Relaxed structures: MgTlO6I

Films of MgTlO6I with (11-20) faces were cut to different thicknesses. Each has the bulk's composition, and bare surfaces. Indices refer to the conventional cell of the ordered crystal (P312). The in-plane lattice was held at the bulk's, and all atoms relaxed.

MgTlO6I (P312), relaxed in r2SCAN (VASP):
{"group": "P312", "cell": {"a": 5.179, "c": 4.688}, "sites": [["I", "1f", "2/3", "1/3", 0.5], ["Mg", "1d", "1/3", "2/3", 0.5], ["O", "6l", 0.3745, 0.0229, 0.7232], ["Tl", "1a", 0, 0, 0]]}

MgTlO6I (P312), relaxed in PBEsol (GPAW):
{"group": "P312", "cell": {"a": 5.237, "c": 4.686}, "sites": [["I", "1f", "2/3", "1/3", 0.5], ["Mg", "1d", "1/3", "2/3", 0.5], ["O", "6l", 0.3695, 0.0166, 0.7288], ["Tl", "1a", 0, 0, 0]]}

The (11-20) surface of MgTlO6I (P312), 5.2 Å film, relaxed in r2SCAN (VASP):
18
Lattice="4.6874 0 0 0 8.9703 0 0 0 17.6558" pbc="T T F"
O 0.088 2.683 6.334
O 2.114 6.534 6.329
O 2.171 0.264 6.927
Mg 3.845 1.252 7.249
Tl 0.498 4.294 7.327
I 1.54 7.665 7.583
O 4.535 8.305 7.57
O 2.576 3.362 8.349
O 0.666 6.008 8.411
O 4.021 1.522 9.245
O 2.112 7.847 9.307
I 3.148 3.18 10.072
O 0.152 3.819 10.086
Tl 4.19 8.779 10.329
Mg 0.842 5.737 10.407
O 2.516 4.749 10.729
O 2.573 2.048 11.327
O 4.6 7.169 11.322

The (11-20) surface of MgTlO6I (P312), 5.2 Å film, relaxed in PBEsol (GPAW):
18
Lattice="4.686 0 0 0 9.0712 0 0 0 17.6558" pbc="T T F"
O 2.083 6.644 6.236
O 0.147 2.695 6.346
O 2.103 0.346 6.952
Mg 3.824 1.306 7.277
Tl 0.526 4.295 7.351
I 1.503 7.758 7.56
O 4.429 8.388 7.569
O 2.648 3.358 8.291
O 0.631 6.029 8.376
O 4.055 1.493 9.28
O 2.038 7.894 9.365
I 3.183 3.223 10.096
O 0.257 3.852 10.086
Tl 4.16 8.831 10.305
Mg 0.862 5.842 10.379
O 2.583 4.882 10.704
O 4.539 7.231 11.31
O 2.603 2.108 11.42

The (11-20) surface of MgTlO6I (P312), 7.8 Å film, relaxed in r2SCAN (VASP):
27
Lattice="4.6874 0 0 0 8.9703 0 0 0 20.2572" pbc="T T F"
O 2.687 6.293 6.359
O 3.921 3.147 6.456
O 3.085 8.904 6.731
Mg 2.898 1.798 7.365
Tl 0.136 4.503 7.561
I 2.241 7.533 7.562
O 0.964 8.74 8.115
O 1.469 2.772 8.477
O 1.132 6.134 8.454
O 3.282 7.331 9.063
O 3.427 1.538 9.31
O 3.436 4.261 9.505
I 2.344 2.877 10.129
Mg 2.344 5.828 10.129
Tl 0 8.911 10.129
O 1.252 4.261 10.752
O 1.26 1.538 10.947
O 1.406 7.331 11.194
O 3.218 2.772 11.78
O 3.555 6.134 11.804
O 3.723 8.74 12.142
Tl 4.552 4.503 12.696
I 2.446 7.533 12.696
Mg 1.789 1.798 12.892
O 1.602 8.904 13.527
O 0.766 3.147 13.801
O 2 6.293 13.898

The (11-20) surface of MgTlO6I (P312), 7.8 Å film, relaxed in PBEsol (GPAW):
27
Lattice="4.686 0 0 0 9.0712 0 0 0 20.2572" pbc="T T F"
O 3.936 3.163 6.445
O 2.962 6.28 6.434
O 3.128 9.013 6.619
Mg 2.869 1.803 7.333
I 2.309 7.607 7.532
Tl 0.087 4.556 7.564
O 1.028 8.893 8.131
O 1.443 2.82 8.429
O 1.126 6.183 8.411
O 3.328 7.423 9.116
O 3.451 1.548 9.27
O 3.461 4.356 9.5
I 2.343 2.916 10.129
Mg 2.343 5.912 10.129
Tl 0 9.02 10.129
O 1.225 4.356 10.758
O 1.235 1.548 10.987
O 1.358 7.423 11.141
O 3.243 2.82 11.828
O 3.56 6.183 11.846
O 3.658 8.893 12.126
Tl 4.599 4.556 12.693
I 2.377 7.607 12.726
Mg 1.817 1.803 12.924
O 1.558 9.013 13.638
O 0.75 3.163 13.812
O 1.724 6.28 13.824

The (11-20) surface of MgTlO6I (P312), 10.4 Å film, relaxed in r2SCAN (VASP):
36
Lattice="4.6874 0 0 0 8.9703 0 0 0 22.8587" pbc="T T F"
O 2.114 6.475 6.166
O 3.996 3.18 6.447
O 2.989 8.928 6.725
Mg 3.028 1.801 7.365
Tl 0.214 4.539 7.518
I 2.084 7.596 7.549
O 0.862 8.789 8.189
O 1.572 2.794 8.467
O 1.079 6.135 8.504
O 3.238 7.319 8.949
O 3.562 1.568 9.322
O 3.471 4.314 9.514
I 2.442 2.884 10.106
Mg 2.327 5.877 10.103
Tl 4.675 8.883 10.277
O 1.321 4.242 10.797
O 1.4 1.583 10.965
O 1.256 7.279 11.126
O 3.431 2.794 11.733
O 3.287 6.069 11.894
O 3.367 8.727 12.062
Tl 0.012 4.398 12.582
Mg 2.36 1.392 12.756
I 2.245 7.37 12.752
O 1.216 8.799 13.345
O 1.125 6.053 13.537
O 1.449 2.834 13.909
O 3.608 1.65 14.355
O 3.116 7.279 14.392
O 3.826 4.304 14.67
Tl 4.473 0.054 15.341
I 2.603 3.111 15.31
Mg 1.659 6.287 15.493
O 1.699 4.443 16.133
O 0.692 7.665 16.412
O 2.573 1.989 16.693

The (11-20) surface of MgTlO6I (P312), 10.4 Å film, relaxed in PBEsol (GPAW):
36
Lattice="4.686 0 0 0 9.0712 0 0 0 22.8587" pbc="T T F"
O 2.711 6.37 6.323
O 4.025 3.21 6.414
O 3.088 9.052 6.617
Mg 3.001 1.835 7.312
Tl 0.169 4.595 7.514
I 2.241 7.668 7.529
O 0.952 8.914 8.138
O 1.542 2.836 8.398
O 1.075 6.212 8.429
O 3.284 7.449 9.082
O 3.59 1.579 9.257
O 3.477 4.417 9.474
I 2.439 2.926 10.087
Mg 2.288 5.947 10.101
Tl 0.016 9 10.233
O 1.279 4.313 10.798
O 1.392 1.57 10.976
O 1.207 7.355 11.117
O 3.479 2.819 11.741
O 3.294 6.106 11.882
O 3.407 8.848 12.061
Tl 4.67 4.464 12.625
Mg 2.398 1.412 12.758
I 2.247 7.462 12.772
O 1.209 8.953 13.385
O 1.096 6.114 13.602
O 1.402 2.913 13.777
O 3.611 1.676 14.43
O 3.144 7.371 14.46
O 3.734 4.378 14.72
Tl 4.517 0.06 15.344
I 2.445 3.133 15.33
Mg 1.685 6.371 15.547
O 1.598 4.517 16.242
O 0.661 7.745 16.445
O 1.975 1.834 16.536
